Relaxed point defects in Ag2CuAsSe4 (I-4)

Each is one defect in a periodic cell, named by the atoms that it adds and removes. Nearby atoms may have rearranged, and its site needn't be the most stable one. Unless it was free, the lattice is the bulk crystal's, which may come from another functional.

One Ag vacancy (Ag11As6Cu6Se24, charge -1), relaxed in r2SCAN+rVV10:
47
Lattice="-8.9269 2.9756 -5.4035 -2.9756 8.9269 5.4035 2.9756 8.9269 -5.4035" pbc="T T T"
Ag -6.069 9.063 -8.277
Se -7.405 7.299 -6.788
Se -4.441 10.591 -6.767
Se -7.469 13.201 -6.769
Cu -5.978 11.882 -5.469
Ag -8.911 8.914 -5.361
Ag -2.936 8.874 -5.428
Ag -8.889 14.895 -5.357
Cu -6.136 5.903 -5.327
Se -7.311 4.12 -4.32
Se 1.376 7.739 -4.326
Se -4.754 7.444 -4.131
Se -1.315 10.422 -4.074
Se -4.713 13.414 -4.143
Se -7.173 16.393 -4.085
Se -7.252 10.448 -4.034
Ag -8.795 5.797 -2.877
As -5.942 2.939 -2.766
As 0.011 8.918 -2.778
Ag -2.994 5.951 -2.731
As -5.992 8.908 -2.705
Ag -3.075 11.9 -2.708
As -5.965 14.868 -2.699
As 0.043 14.849 -2.646
Ag -9.059 11.792 -2.531
Se -7.522 7.638 -1.372
Se -1.458 7.641 -1.355
Se -4.488 4.238 -1.325
Se -4.515 10.168 -1.281
Se -7.494 13.64 -1.304
Se -1.484 13.555 -1.349
Se -4.421 16.096 -1.308
Se -1.191 1.639 -1.09
Se -10.706 10.316 -1.088
Cu -2.943 2.877 -0.106
Cu -8.974 9.068 -0.093
Ag -5.931 6.004 -0.005
Cu -2.964 8.901 0.006
Ag -5.98 11.948 -0.008
Cu -2.83 14.927 0.072
Se -1.727 4.436 1.298
Se -1.697 10.429 1.337
Se -4.195 13.379 1.307
Se -4.226 7.413 1.385
Se -7.571 10.352 1.371
As -2.971 11.904 2.743
Ag -5.799 9.031 2.902

One Cu vacancy (Ag12As6Cu5Se24, charge -1), relaxed in r2SCAN+rVV10:
47
Lattice="-8.9269 2.9756 -5.4035 -2.9756 8.9269 5.4035 2.9756 8.9269 -5.4035" pbc="T T T"
Ag -5.918 11.898 -10.738
As -2.965 11.892 -8.075
Ag -5.843 9.073 -7.917
Ag -6.085 14.749 -7.944
Se -7.5 7.274 -6.705
Se -4.491 10.909 -6.57
Se -7.427 12.945 -6.551
Ag -3.067 9.021 -5.532
Ag -8.813 14.883 -5.543
Cu -5.982 5.975 -5.432
Cu -0.009 11.891 -5.397
Ag -8.89 9.04 -5.239
Ag -3.006 14.736 -5.235
Se -4.994 13.401 -4.272
Se -6.948 10.402 -4.228
Se -4.644 7.427 -4.106
Se -1.292 10.381 -4.075
Se -7.204 4.478 -4.03
Se 1.272 7.436 -4.04
Se -7.288 16.429 -4.034
Ag -8.782 11.743 -2.858
Ag -3.15 12.04 -2.879
Ag -2.931 5.936 -2.734
As -5.953 8.877 -2.741
As -0.002 8.938 -2.663
As -5.987 14.891 -2.745
Ag -3.001 17.839 -2.698
Se -4.467 10.202 -1.375
Se -7.478 13.606 -1.38
Se -1.51 13.578 -1.369
Se -1.466 1.676 -1.319
Se -4.446 4.279 -1.327
Se -7.389 7.589 -1.31
Se -1.49 7.639 -1.32
Se -10.414 10.224 -1.345
Se -4.522 16.165 -1.29
Ag -5.96 11.904 -0.063
Cu -8.922 8.896 -0.049
Cu -2.984 8.965 0
Cu -2.978 14.897 -0.013
Se -1.66 4.45 1.327
Se -4.239 7.396 1.298
Se -7.666 10.428 1.291
Se -1.646 10.438 1.297
Se -4.221 13.322 1.291
As -2.964 5.929 2.69
As -2.942 11.868 2.699

One As vacancy (Ag12As5Cu6Se24, charge -5), relaxed in r2SCAN+rVV10:
47
Lattice="-8.9269 2.9756 -5.4035 -2.9756 8.9269 5.4035 2.9756 8.9269 -5.4035" pbc="T T T"
Ag -6.024 12.007 -10.623
Ag -6.186 14.879 -7.738
Se -7.39 7.254 -6.837
Se -4.442 10.585 -6.746
Se -7.379 13 -6.331
Ag -2.92 8.691 -5.747
Cu -6.028 5.785 -5.472
Ag -8.833 15.125 -5.488
Ag -8.863 8.924 -5.439
Cu -0.123 11.944 -5.373
Cu -6.295 18.203 -5.307
Cu -5.624 11.853 -5.124
Ag -3.284 14.972 -5.111
Se -4.661 7.37 -4.231
Se -1.27 10.18 -4.205
Se -6.915 16.232 -4.217
Se 1.331 7.298 -4.039
Se -7.108 10.276 -4.012
Se -7.33 4.614 -3.884
Se -4.805 13.47 -3.714
Ag -3.136 11.651 -3.141
Ag -8.619 17.68 -3.007
Ag -3.024 5.844 -2.758
As -5.931 3.002 -2.675
As 0.045 14.856 -2.667
As -5.947 8.707 -2.614
As 0.109 8.875 -2.631
Ag -2.925 17.755 -2.579
Ag -8.594 12.018 -2.536
Se -1.612 13.47 -1.56
Se -7.329 13.917 -1.505
Se -4.424 15.977 -1.544
Se -1.51 7.614 -1.356
Se -10.442 10.573 -1.433
Se -1.545 1.73 -1.3
Se -4.577 10.204 -1.28
Se -4.622 4.4 -1.182
Se -7.678 7.816 -1.085
Ag -6.2 12.115 -0.129
Cu -2.938 14.889 -0.144
Cu -2.967 9.032 -0.016
Se -4.154 7.361 1.242
Se -4.255 13.379 1.178
Se -1.63 4.397 1.315
Se -1.611 10.492 1.274
Se -7.583 10.431 1.368
As -2.978 11.912 2.631

One As vacancy (Ag12As5Cu6Se24, charge -4, atomic moments summing to 0.8 μB), loosely relaxed in r2SCAN+rVV10:
47
Lattice="-8.9269 2.9756 -5.4035 -2.9756 8.9269 5.4035 2.9756 8.9269 -5.4035" pbc="T T T"
Ag -6.01 12.053 -10.584
As -2.986 11.974 -8.03
Ag -6.045 14.804 -7.83
Se -7.292 7.238 -6.865
Se -4.417 10.511 -6.795
Se -7.435 13.004 -6.436
Cu -5.765 5.846 -5.566
Ag -2.705 8.796 -5.641
Ag -8.822 8.846 -5.465
Cu -0.052 11.924 -5.378
Cu -5.742 11.715 -5.262
Ag -8.835 15.041 -5.326
Cu -6.392 18.229 -5.272
Ag -3.273 14.906 -5.156
Se -4.546 7.489 -4.252
Se -6.837 16.198 -4.214
Se 1.283 7.355 -4.07
Se -7.184 4.624 -4.002
Se -7.153 10.225 -3.963
Se -1.27 10.324 -4.03
Se -4.774 13.265 -3.857
Ag -8.638 17.697 -3.187
Ag -2.994 5.89 -2.785
Ag -3.14 11.635 -2.799
As 0.012 14.852 -2.692
As -5.996 8.63 -2.585
As 0.056 8.844 -2.605
Ag -2.985 17.83 -2.623
Ag -8.557 11.964 -2.423
Se -7.2 13.995 -1.794
Se -4.45 16.02 -1.611
Se -10.533 10.543 -1.446
Se -1.525 13.535 -1.413
Se -1.532 1.714 -1.324
Se -1.527 7.6 -1.28
Se -4.562 4.384 -1.177
Se -4.69 10.152 -1.181
Se -7.808 7.762 -0.957
Ag -6.41 12.18 -0.238
Cu -3.03 14.932 -0.142
Cu -2.999 9.04 0.051
Se -4.334 13.374 1.093
Se -1.623 4.406 1.342
Se -4.219 7.364 1.256
Se -7.679 10.542 1.357
Se -1.636 10.467 1.362
As -3.002 11.965 2.624

One interstitial Se atom (Ag12As6Cu6Se25, charge -2), relaxed in r2SCAN+rVV10:
49
Lattice="-8.9269 2.9756 -5.4035 -2.9756 8.9269 5.4035 2.9756 8.9269 -5.4035" pbc="T T T"
Se -4.527 10.556 -6.946
Se -7.48 13.306 -6.795
Se -6.481 8.019 -6.39
Cu -6 11.859 -5.566
Ag -3.014 8.95 -5.451
Ag -3.163 14.811 -5.518
Cu -0.17 11.808 -5.412
Cu -5.82 6.04 -5.269
Ag 2.68 8.745 -5.27
Ag -8.702 8.819 -5.35
Ag -8.931 14.428 -4.902
Se -6.717 16.022 -4.566
Se -7.302 4.472 -4.314
Se -4.621 13.18 -4.074
Se -7.243 10.56 -3.963
Se -1.599 10.569 -3.963
Ag -7.993 18.354 -3.96
Se 1.134 7.216 -3.772
Se -4.465 7.408 -3.79
Se -9.91 16.505 -3.237
Ag -8.99 5.992 -2.893
Ag -9.163 12.231 -2.935
As -6.019 3.081 -2.774
As -0.118 9.084 -2.774
As -5.873 14.746 -2.78
As -0.09 14.766 -2.779
As -5.929 8.97 -2.74
Ag -3.324 17.773 -2.643
Ag -2.685 6.064 -2.312
Ag -3.091 12.033 -2.322
Se -10.579 10.356 -1.535
Se -4.522 4.288 -1.37
Se -7.482 7.71 -1.433
Se -7.536 13.627 -1.402
Se -1.767 1.464 -1.298
Se -4.561 10.135 -1.182
Se -4.538 15.997 -1.223
Se -1.272 13.458 -1.127
Se -1.275 7.817 -1.034
Cu -8.941 9.257 -0.317
Ag -6.004 11.987 -0.072
Cu -3.214 8.619 0.015
Cu -2.989 14.672 0.043
Se -1.744 4.484 1.031
Se -2.258 10.441 1.314
Se -7.71 10.49 1.263
Se -4.512 7.274 1.402
Se -4.451 13.339 1.46
As -3.136 11.972 3.011

One interstitial Se atom (Ag12As6Cu6Se25, charge -1, atomic moments summing to 0.8 μB), loosely relaxed in r2SCAN+rVV10:
49
Lattice="-8.9269 2.9756 -5.4035 -2.9756 8.9269 5.4035 2.9756 8.9269 -5.4035" pbc="T T T"
Se -4.619 10.51 -7.002
Se -7.537 13.274 -6.717
Se -6.485 8.071 -6.5
Ag -2.996 8.99 -5.575
Cu -6.01 11.834 -5.542
Cu -5.696 6.122 -5.393
Cu -0.158 11.785 -5.433
Ag -3.145 14.837 -5.428
Ag 2.788 9.177 -5.304
Ag -8.68 8.68 -5.226
Ag -8.916 14.52 -4.81
Se -6.744 16.001 -4.508
Se -7.199 4.626 -4.257
Se 1.016 7.638 -4.107
Se -4.603 13.133 -4.08
Ag -8.153 18.532 -4.115
Se -1.536 10.49 -3.992
Se -4.455 7.489 -3.871
Se -7.252 10.498 -3.943
Se -9.91 16.617 -3.344
As -6.055 3.074 -2.755
Ag -9.001 5.972 -2.812
Ag -9.161 12.112 -2.825
As -5.85 14.689 -2.777
As -5.924 8.947 -2.69
As -0.174 9.047 -2.664
As -0.092 14.768 -2.715
Ag -3.338 17.704 -2.673
Ag -2.867 5.965 -2.4
Ag -3.062 11.918 -2.399
Se -1.795 1.554 -1.455
Se -7.483 7.699 -1.365
Se -10.623 10.32 -1.356
Se -7.49 13.575 -1.402
Se -4.586 4.256 -1.297
Se -4.52 10.091 -1.152
Se -1.345 13.449 -1.169
Se -4.532 15.935 -1.212
Se -1.297 7.602 -1.088
Cu -8.922 9.209 -0.197
Ag -5.977 11.92 -0.063
Cu -3.118 8.561 0.007
Cu -2.955 14.649 0.117
Se -1.779 4.434 1.108
Se -2.163 10.373 1.321
Se -7.7 10.516 1.308
Se -4.456 7.296 1.438
Se -4.444 13.329 1.441
As -3.096 11.966 2.957

One interstitial Ag atom (Ag13As6Cu6Se24, charge +1), relaxed in r2SCAN+rVV10:
49
Lattice="-8.9269 2.9756 -5.4035 -2.9756 8.9269 5.4035 2.9756 8.9269 -5.4035" pbc="T T T"
Ag -5.895 11.908 -10.733
Ag -5.194 9.759 -8.969
Se -7.511 7.1 -6.757
Se -7.348 13.164 -6.846
Se -4.323 10.652 -6.683
Ag -3.083 14.907 -5.456
Cu -5.947 5.878 -5.438
Ag -2.83 8.889 -5.359
Cu -5.935 11.874 -5.445
Ag -8.791 8.792 -5.302
Cu -0.138 11.884 -5.299
Ag -8.845 14.311 -5.116
Se -7.162 16.207 -4.252
Se -4.76 7.531 -4.198
Se 1.116 7.466 -4.229
Se -7.244 10.446 -4.089
Se -4.663 13.355 -4.074
Se -7.228 4.5 -4.011
Se -1.389 10.464 -3.89
Ag -8.988 12.112 -2.933
Ag -8.952 6.132 -2.733
As -6.001 8.949 -2.733
As -0.026 8.933 -2.691
As -5.924 14.822 -2.695
As -0.054 14.918 -2.686
As -5.883 3.068 -2.646
Ag -3.153 6.26 -2.58
Ag -3.137 17.89 -2.599
Ag -3.083 12.031 -2.459
Se -10.422 10.336 -1.455
Se -7.433 13.554 -1.36
Se -4.439 4.351 -1.266
Se -7.489 7.762 -1.29
Se -4.505 10.13 -1.303
Se -4.453 16.035 -1.251
Se -1.349 7.579 -1.215
Se -1.294 13.457 -1.156
Se -1.622 1.62 -1.144
Cu -3.122 8.623 -0.12
Cu -9.057 9.096 0.002
Ag -5.88 11.913 -0.006
Cu -3.065 14.549 -0.008
Se -2.055 10.338 1.23
Se -1.798 4.547 1.276
Se -7.663 10.495 1.315
Se -4.42 7.408 1.41
Se -4.445 13.409 1.538
Ag -1.039 13.626 1.568
As -3.198 11.801 2.814

One interstitial Cu atom (Ag12As6Cu7Se24, charge +1), relaxed in r2SCAN+rVV10:
49
Lattice="-8.9269 2.9756 -5.4035 -2.9756 8.9269 5.4035 2.9756 8.9269 -5.4035" pbc="T T T"
Ag -5.519 9.627 -8.492
Se -7.39 7.176 -7.093
Se -7.337 13.207 -6.831
Se -4.221 10.733 -6.604
Cu -6.027 5.909 -5.556
Ag -8.697 8.658 -5.426
Cu -0.076 11.774 -5.356
Cu -5.942 11.892 -5.441
Cu -6.049 17.901 -5.447
Ag -2.812 8.843 -5.28
Ag -8.817 20.578 -5.246
Ag -8.809 14.379 -5.059
Se 1.096 7.378 -4.177
Se -4.787 7.486 -4.224
Se -7.25 4.474 -4.107
Se -7.251 10.403 -4.149
Se -4.678 13.424 -4.099
Se -7.284 16.339 -4.125
Se -1.384 10.492 -3.865
Ag -8.933 12.124 -2.966
Ag -8.97 6.141 -2.847
As -6.008 8.925 -2.759
As -5.862 3.085 -2.712
As -0.022 8.962 -2.66
As -5.925 14.88 -2.69
Ag -3.142 6.321 -2.547
Ag -3.094 17.999 -2.535
Ag -3.119 12.098 -2.447
Se -10.328 10.301 -1.504
Se -7.41 13.573 -1.369
Se -4.354 4.298 -1.321
Se -7.456 7.669 -1.321
Se -4.501 10.114 -1.34
Se -4.415 16.059 -1.252
Se -1.314 7.591 -1.173
Se -1.431 1.584 -1.096
Se -1.256 13.433 -1.084
Ag -5.924 5.936 -0.071
Cu -3.145 8.604 -0.118
Ag -5.927 11.848 -0.023
Cu -3.095 14.474 -0.037
Se -1.804 4.56 1.168
Se -2.031 10.322 1.182
Se -7.693 10.43 1.302
Cu -1.061 13.677 1.346
Se -4.418 7.42 1.461
Se -4.495 13.382 1.503
As -2.969 5.999 2.704
As -3.172 11.799 2.721

One interstitial As atom (Ag12As7Cu6Se24, charge +3), relaxed in r2SCAN+rVV10:
49
Lattice="-8.9269 2.9756 -5.4035 -2.9756 8.9269 5.4035 2.9756 8.9269 -5.4035" pbc="T T T"
Ag -5.928 8.976 -8.064
Ag -5.969 14.757 -8.077
As -3.034 11.957 -7.978
Se -4.499 10.686 -6.659
Se -7.399 7.362 -6.569
Se -7.509 13.222 -6.635
Cu -5.989 12.001 -5.357
Cu -5.983 17.833 -5.382
Cu -5.925 6.005 -5.349
Ag -3.013 9.035 -5.332
Ag -3.135 14.944 -5.329
Se -1.124 10.371 -4.19
Se -7.187 4.459 -4.065
Se -7.177 10.425 -4.065
Se -4.613 7.456 -4.041
Se 1.314 7.482 -4.043
Se -4.673 13.372 -3.982
Se -7.228 16.352 -4
Ag -3.503 17.214 -3.332
Ag -2.775 11.848 -2.863
As -5.978 8.874 -2.731
As 0.023 8.943 -2.679
Ag -2.975 5.892 -2.63
Ag -8.949 11.719 -2.604
As -6.001 14.822 -2.639
As 0.09 14.803 -2.641
Se -1.494 1.78 -1.506
Se -7.506 7.648 -1.361
Se -4.481 10.333 -1.439
Se -1.544 13.656 -1.387
Se -1.552 7.738 -1.313
Se -7.517 13.563 -1.285
Se -4.599 16.163 -1.251
Se -4.529 4.315 -1.204
Se -10.542 10.232 -1.173
Ag -0.103 0.186 0.049
Cu -2.892 3.088 -0.029
Ag -0.041 6.128 0.041
Cu -2.921 9.145 0.036
Ag -0.006 12.073 -0.046
Cu -2.938 15.017 -0.04
Ag -5.947 12.158 0.17
Se -4.094 7.274 1.186
Se -1.589 4.47 1.349
As -4.813 10.085 1.281
Se -7.718 10.495 1.285
Se -1.517 10.5 1.418
Se -4.093 13.511 1.365
As -2.787 12.037 2.777

One interstitial As atom (Ag12As7Cu6Se24, charge +1), loosely relaxed in r2SCAN+rVV10:
49
Lattice="-8.9269 2.9756 -5.4035 -2.9756 8.9269 5.4035 2.9756 8.9269 -5.4035" pbc="T T T"
Se -7.552 7.203 -6.872
Se -4.322 10.666 -6.787
Se -7.484 13.23 -6.768
Cu -6.067 5.953 -5.514
Cu -5.883 11.95 -5.522
Ag -8.814 8.859 -5.371
Ag -2.865 8.898 -5.357
Cu -0.122 11.879 -5.381
Ag -8.935 20.601 -5.265
Ag -8.74 14.315 -4.811
Se -6.845 16.109 -4.259
Se -4.777 7.514 -4.232
Se -7.206 10.482 -4.182
Se -4.518 13.352 -4.16
Se -7.253 4.436 -4.136
Se -1.505 10.608 -3.947
Se 1.335 7.284 -3.809
Ag -8.006 18.319 -3.552
Ag -8.944 12.046 -2.908
Ag -9.007 5.992 -2.784
As -6.006 8.969 -2.8
As -5.873 3.062 -2.738
As -0.16 9.043 -2.722
Ag -3.132 6.351 -2.566
As -5.778 14.698 -2.635
Ag -3.202 11.921 -2.515
Ag -3.148 17.902 -2.52
Se -10.404 10.312 -1.476
Se -4.398 4.334 -1.378
Se -7.486 7.682 -1.438
Se -7.476 13.588 -1.347
Se -1.425 7.724 -1.171
Se -4.598 10.13 -1.249
Se -1.292 13.442 -1.248
Se -4.389 16.008 -1.156
Se -1.56 1.559 -1.068
Ag -5.939 6.018 -0.198
Cu -8.912 9.097 -0.145
Cu -3.23 8.672 -0.023
Ag -5.93 11.975 -0.022
Cu -2.978 14.647 0.19
Se -1.764 4.532 1.188
Se -2.06 10.291 1.279
Se -7.622 10.437 1.307
As -1.008 13.692 1.289
Se -4.476 7.379 1.473
Se -4.502 13.39 1.586
As -2.982 5.967 2.659
As -3.224 11.764 2.809

One interstitial As atom (Ag12As7Cu6Se24, charge +2, atomic moments summing to 0.7 μB), relaxed in r2SCAN+rVV10:
49
Lattice="-8.9269 2.9756 -5.4035 -2.9756 8.9269 5.4035 2.9756 8.9269 -5.4035" pbc="T T T"
Ag -5.895 8.993 -8.068
Ag -6.029 14.758 -8.084
As -3.062 12.016 -8.026
Se -4.486 10.715 -6.67
Se -7.408 7.381 -6.614
Se -7.516 13.205 -6.614
Cu -5.95 6.009 -5.386
Ag -3.021 9.038 -5.337
Cu -5.993 11.975 -5.339
Ag -3.091 14.954 -5.314
Cu -5.93 17.833 -5.349
Se -1.147 10.38 -4.176
Se -7.263 4.52 -4.086
Se -4.631 7.45 -4.06
Se 1.338 7.502 -4.044
Se -7.193 10.407 -4.047
Se -4.679 13.381 -3.995
Se -7.204 16.357 -3.996
Ag -3.521 17.166 -3.333
Ag -2.783 11.882 -2.843
As -5.977 8.865 -2.716
As 0.023 8.947 -2.682
As 0.136 14.775 -2.662
Ag -2.977 5.909 -2.624
Ag -8.955 11.711 -2.58
As -6.003 14.818 -2.624
Se -1.5 1.75 -1.529
Se -7.5 7.636 -1.36
Se -4.487 10.351 -1.424
Se -1.506 13.653 -1.373
Se -1.557 7.75 -1.316
Se -7.525 13.555 -1.283
Se -4.533 4.323 -1.22
Se -10.508 10.188 -1.155
Se -4.594 16.148 -1.225
Cu -2.907 3.043 -0.072
Ag -0.086 0.157 -0.011
Ag -0.049 6.128 0.023
Cu -2.925 9.151 0.034
Ag 0.011 12.066 -0.019
Cu -2.895 15.026 -0.036
Ag -5.977 12.163 0.199
Se -1.571 4.419 1.286
Se -4.079 7.31 1.256
As -4.838 10.071 1.262
Se -7.724 10.513 1.364
Se -1.5 10.497 1.435
Se -4.089 13.532 1.363
As -2.805 12.035 2.754

Se in place of one Ag atom (Ag11As6Cu6Se25, charge +1), loosely relaxed in r2SCAN+rVV10:
48
Lattice="-8.9269 2.9756 -5.4035 -2.9756 8.9269 5.4035 2.9756 8.9269 -5.4035" pbc="T T T"
Ag -5.844 11.933 -10.545
Ag -6.059 8.822 -8.089
As -2.863 11.773 -8.106
Se -6.426 15.079 -7.994
Se -4.446 10.541 -6.804
Se -7.597 13.1 -6.724
Se -7.433 7.108 -6.644
Ag -8.836 8.934 -5.488
Ag -2.845 8.948 -5.524
Cu -5.893 11.914 -5.536
Cu 0.022 11.8 -5.368
Cu -5.884 5.84 -5.327
Ag -8.847 14.89 -5.193
Se -4.614 7.493 -4.191
Se -7.187 10.462 -4.156
Se -4.665 13.474 -4.226
Se 1.248 7.397 -4.129
Se -7.137 16.423 -4.058
Se -1.309 10.378 -4.006
Se -7.109 4.441 -3.85
As -5.829 9.017 -2.83
Ag -8.946 11.938 -2.767
Ag -3.169 5.894 -2.663
As -0.105 8.772 -2.739
Ag -2.995 12.087 -2.745
As -5.924 14.861 -2.739
As -0.086 15.002 -2.602
Ag -3.02 17.898 -2.636
Se -7.448 7.762 -1.572
Se -4.381 10.267 -1.397
Se -7.406 13.567 -1.363
Se -1.574 7.557 -1.288
Se -10.44 10.294 -1.29
Se -1.408 13.551 -1.263
Se -4.422 16.071 -1.32
Se -1.408 1.608 -1.23
Se -4.506 4.177 -1.192
Ag -5.989 6.095 -0.22
Cu -8.881 8.97 -0.077
Ag -5.805 11.964 -0.072
Cu -3.056 8.902 -0.008
Cu -2.985 14.753 0.012
Se -7.517 10.412 1.215
Se -1.735 4.507 1.34
Se -4.346 7.438 1.324
Se -1.768 10.436 1.278
Se -4.277 13.396 1.449
As -3.003 11.856 2.755

Se in place of one Cu atom (Ag12As6Cu5Se25, charge +1), loosely relaxed in r2SCAN+rVV10:
48
Lattice="-8.9269 2.9756 -5.4035 -2.9756 8.9269 5.4035 2.9756 8.9269 -5.4035" pbc="T T T"
Ag -5.653 9.04 -8.039
Se -7.497 13.419 -7.116
Se -7.375 7.399 -6.783
Se -4.506 11.048 -6.818
Ag -3.314 9.073 -5.744
Cu -5.951 6.093 -5.457
Cu -6.064 17.694 -5.399
Ag -3.04 14.493 -5.297
Ag -8.72 8.963 -5.137
Se -6.64 11.949 -4.721
Se -1.287 10.216 -4.381
Se -7.161 4.454 -4.249
Se -7.353 16.177 -4.162
Se -4.563 7.447 -4.104
Se 1.367 7.433 -4.12
Se -4.735 13.108 -3.791
Se -7.494 10.271 -3.189
As -5.868 2.991 -2.878
Ag -8.688 6.118 -2.893
As 0.043 8.93 -2.857
As -0.032 14.816 -2.767
Ag -2.775 6.035 -2.694
Ag -2.543 11.567 -2.581
As -6.029 14.9 -2.643
As -5.783 8.691 -2.504
Ag -9.345 12.282 -2.233
Se -4.406 4.301 -1.488
Se -1.46 1.773 -1.417
Se -1.648 13.693 -1.408
Se -4.563 16.304 -1.388
Se -1.246 7.629 -1.261
Se -10.501 10.099 -1.29
Se -4.335 10.122 -1.277
Se -7.359 13.617 -1.156
Se -7.351 7.49 -1.104
Ag -0.189 11.857 -0.292
Cu -3.035 2.991 -0.093
Cu -2.892 8.74 -0.007
Ag -5.834 11.801 0.007
Cu -3.076 15.078 -0.035
Se -7.68 10.381 1.138
Se -1.715 4.459 1.222
Se -4.298 7.307 1.246
Se -4.195 13.4 1.224
Se -1.722 10.453 1.266
Ag -5.908 8.977 2.579
As -2.919 11.987 2.653
Ag -2.996 8.985 5.289

Ag in place of one Se atom (Ag13As6Cu6Se23, charge +1), relaxed in r2SCAN+rVV10:
48
Lattice="-8.9269 2.9756 -5.4035 -2.9756 8.9269 5.4035 2.9756 8.9269 -5.4035" pbc="T T T"
Ag -5.817 9.026 -8.024
Ag -6.01 14.884 -8.033
Se -7.513 7.342 -6.77
Se -7.501 13.159 -6.657
Se -4.255 10.587 -6.567
Cu -6.216 11.424 -5.733
Cu -6.153 6.046 -5.396
Cu -5.982 17.826 -5.355
Ag -2.864 8.752 -5.23
Se -4.746 7.43 -4.11
Se 1.302 7.404 -4.069
Se -1.163 10.347 -4.115
Se -7.3 4.472 -4.041
Se -7.334 10.441 -3.955
Se -7.205 16.323 -4.042
Ag -5.298 12.21 -3.196
As -5.871 14.738 -2.811
As -5.967 3.014 -2.705
Ag -3.043 5.902 -2.689
As -5.986 8.857 -2.68
As 0.039 8.866 -2.698
Ag -3.105 17.937 -2.69
Ag -9.064 12.083 -2.543
Ag -2.601 11.648 -2.392
Se -1.422 1.649 -1.361
Se -1.585 7.703 -1.386
Se -4.52 16.141 -1.407
Se -4.402 4.143 -1.267
Se -10.394 10.176 -1.32
Se -4.541 10.265 -1.285
Se -1.545 13.722 -1.337
Se -7.505 13.797 -1.293
Se -7.448 7.616 -1.23
Ag -5.528 6.164 -0.353
Ag -0.084 6.058 -0.091
Ag -6.078 12.04 -0.113
Ag 0.007 12.059 -0.067
Cu -2.809 2.926 0.03
Cu -2.972 8.999 0.027
Ag -11.866 11.854 -0.013
Cu -3.105 14.932 0.022
Se -1.658 4.513 1.309
Se -7.706 10.499 1.272
Se -1.683 10.538 1.273
Se -4.31 13.362 1.278
Se -4.25 7.532 1.402
As -2.963 5.973 2.677
As -3 11.943 2.673

Ag in place of one Se atom (Ag13As6Cu6Se23, charge -1), loosely relaxed in r2SCAN+rVV10:
48
Lattice="-8.9269 2.9756 -5.4035 -2.9756 8.9269 5.4035 2.9756 8.9269 -5.4035" pbc="T T T"
As -2.968 11.865 -8.119
Ag -5.984 9.238 -7.675
Se -7.401 13.292 -6.913
Se -7.53 7.17 -6.639
Se -4.166 10.672 -6.326
Cu -6.221 11.534 -5.876
Ag -8.738 9.203 -5.629
Ag -8.794 14.957 -5.474
Cu -6.222 5.795 -5.224
Cu -6.011 17.46 -5.061
Ag -3.086 8.473 -4.995
Se -1.184 10.273 -4.33
Se 1.385 7.451 -4.087
Se -5.29 7.667 -4.039
Se -7.45 10.815 -4.011
Se -7.454 4.357 -3.856
Se -7.494 16.304 -3.649
Ag -5.206 12.269 -3.389
Ag -3.224 6.341 -3.021
As 0.052 8.938 -2.79
Ag -3.159 17.863 -2.794
Ag -9.006 6.399 -2.734
Ag -2.453 11.762 -2.653
As -6.022 14.692 -2.629
As -6.385 9.076 -2.369
Ag -9.168 12.174 -2.355
Se -4.124 4.127 -1.689
Se -1.556 7.726 -1.471
Se -4.362 10.328 -1.514
Se -1.409 1.542 -1.44
Se -1.462 13.693 -1.368
Se -10.229 9.939 -1.276
Se -4.588 16.151 -1.314
Se -7.429 13.655 -0.971
Se -7.53 7.077 -0.802
Ag -5.301 5.937 -0.475
Ag -11.664 11.794 -0.236
Cu -2.786 2.925 -0.076
Cu -2.895 9.041 -0.001
Ag -5.818 11.8 0.027
Cu -3.005 14.943 -0.017
Se -1.654 4.653 1.08
Se -7.796 10.391 1.133
Se -4.242 7.532 1.273
Se -1.637 10.553 1.3
Se -4.279 13.467 1.338
As -2.918 6.016 2.609
As -3.007 11.943 2.658

Cu in place of one Se atom (Ag12As6Cu7Se23, charge +1), relaxed in r2SCAN+rVV10:
48
Lattice="-8.9269 2.9756 -5.4035 -2.9756 8.9269 5.4035 2.9756 8.9269 -5.4035" pbc="T T T"
Ag -5.804 8.799 -8.129
As -3.009 11.92 -8.103
Ag -6.073 14.884 -8.055
Se -7.541 7.362 -6.702
Se -4.368 10.543 -6.7
Se -7.549 13.19 -6.654
Cu -6.2 11.521 -5.701
Ag -2.825 8.855 -5.41
Cu -6.138 6.096 -5.322
Cu -5.881 17.738 -5.332
Se -4.672 7.511 -4.164
Se 1.363 7.408 -4.077
Se -1.141 10.341 -4.139
Se -7.084 16.149 -4.072
Se -7.298 4.488 -4.013
Se -7.24 10.615 -3.86
Cu -5.589 12.125 -2.792
As -5.873 14.504 -2.752
Ag -3.115 5.915 -2.686
As -5.947 8.893 -2.708
As 0.056 8.854 -2.718
Ag -3.139 17.824 -2.674
Ag -2.719 11.688 -2.581
Ag -9.313 12.084 -2.465
Se -1.449 1.612 -1.377
Se -1.592 7.726 -1.401
Se -1.571 13.696 -1.447
Se -4.555 15.999 -1.389
Se -4.394 4.085 -1.25
Se -7.39 7.594 -1.305
Se -4.548 10.363 -1.32
Se -7.599 13.73 -1.261
Se -10.389 10.076 -1.239
Ag -5.387 6.231 -0.472
Ag -11.817 11.881 -0.056
Ag -0.025 12.144 -0.089
Ag 0.002 6.219 -0.038
Cu -2.938 9.07 0.012
Ag -6.08 12.071 -0.002
Cu -3.011 14.929 0.027
Cu -2.74 2.923 0.07
Se -1.609 4.583 1.261
Se -7.699 10.459 1.302
Se -1.679 10.616 1.267
Se -4.282 13.42 1.315
Se -4.217 7.578 1.371
As -2.955 5.98 2.654
As -3.022 11.957 2.711
